Crystal record: Te4Sb3AsSe2 (Cm)

Te4Sb3AsSe2 was modelled from Te2As2Se (R-3m; itself a constructed crystal) by replacing 75% of the As by P in an ordered pattern, then replacing P by Sb.

Method
The geometry is from r2SCAN+D3(BJ) (500 eV cutoff) under symmetry constraints. Values from the hybrid HSE06+D3(BJ) and rVV10 follow a separate relaxation.

Computing times, on virtual CPUs of a shared AMD EPYC server
Method | k-points | One run
r2SCAN+D3(BJ) | 7×4×7 | 2 min on 2 CPUs
rVV10 | 7×4×7 | 2.8 min on 1 CPU
r2SCAN+D4+SOC | 7×4×7 | 1.7 min on 6 CPUs
HSE06+D3(BJ) | 4×3×4 | 2.3 min on 2 CPUs
One run is the wall time to compute the 10-atom cell from scratch, at fixed geometry with those k-points, plus any analysis of its bands, orbitals and charges, which differs between methods. Semilocal runs correct the energies, forces and stresses of HSE06+D3(BJ) for a coarse k-mesh, and a single run's time leaves them out.

Spin-orbit coupling is left out of the properties listed below, though the crystal holds Sb and Te. HSE06+D3(BJ): In tests on layered crystals, this functional made a layer's own lattice about 1% too small, and put the layers about 3% too close. The HSE06+D3(BJ) k-mesh is coarse, which can put its gap about 0.05 eV off.

Properties
Property | Method and value
Band gap (eV) | r2SCAN+D3(BJ) gives 0.37, HSE06+D3(BJ) gives 0.30
Formation energy (eV/atom) | r2SCAN+D3(BJ) gives −0.150, HSE06+D3(BJ) gives −0.149, rVV10 gives −0.144
Volume per atom (Å³) | r2SCAN+D3(BJ) gives 29.84, HSE06+D3(BJ) gives 27.65, rVV10 gives 31.14
Harmonic-mean electron mass (m_e) | r2SCAN+D3(BJ) gives 0.511

In r2SCAN+D3(BJ) the gap is direct; the conduction edge is mainly Te p, Sb p and As p.

Stability
At 0 K, r2SCAN+D3(BJ) finds no imaginary vibration at the zone centre.

Structure
data_Te4Sb3AsSe2
_symmetry_space_group_name_H-M 'Cm'
_symmetry_Int_Tables_number 8
_cell_length_a 20.249
_cell_length_b 4.135
_cell_length_c 7.177
_cell_angle_alpha 90
_cell_angle_beta 96.79
_cell_angle_gamma 90
loop_
_atom_site_label
_atom_site_fract_x
_atom_site_fract_y
_atom_site_fract_z
Sb1 0.0854 0 0.6933
Sb2 0.5883 0 0.1959
Sb3 0.4155 0 0.8031
As1 0.9068 0 0.3085
Se1 0.9991 0 0.0038
Se2 0.4963 0 0.4932
Te1 0.3312 0 0.1248
Te2 0.8288 0 0.5958
Te3 0.1745 0 0.393
Te4 0.6742 0 0.8887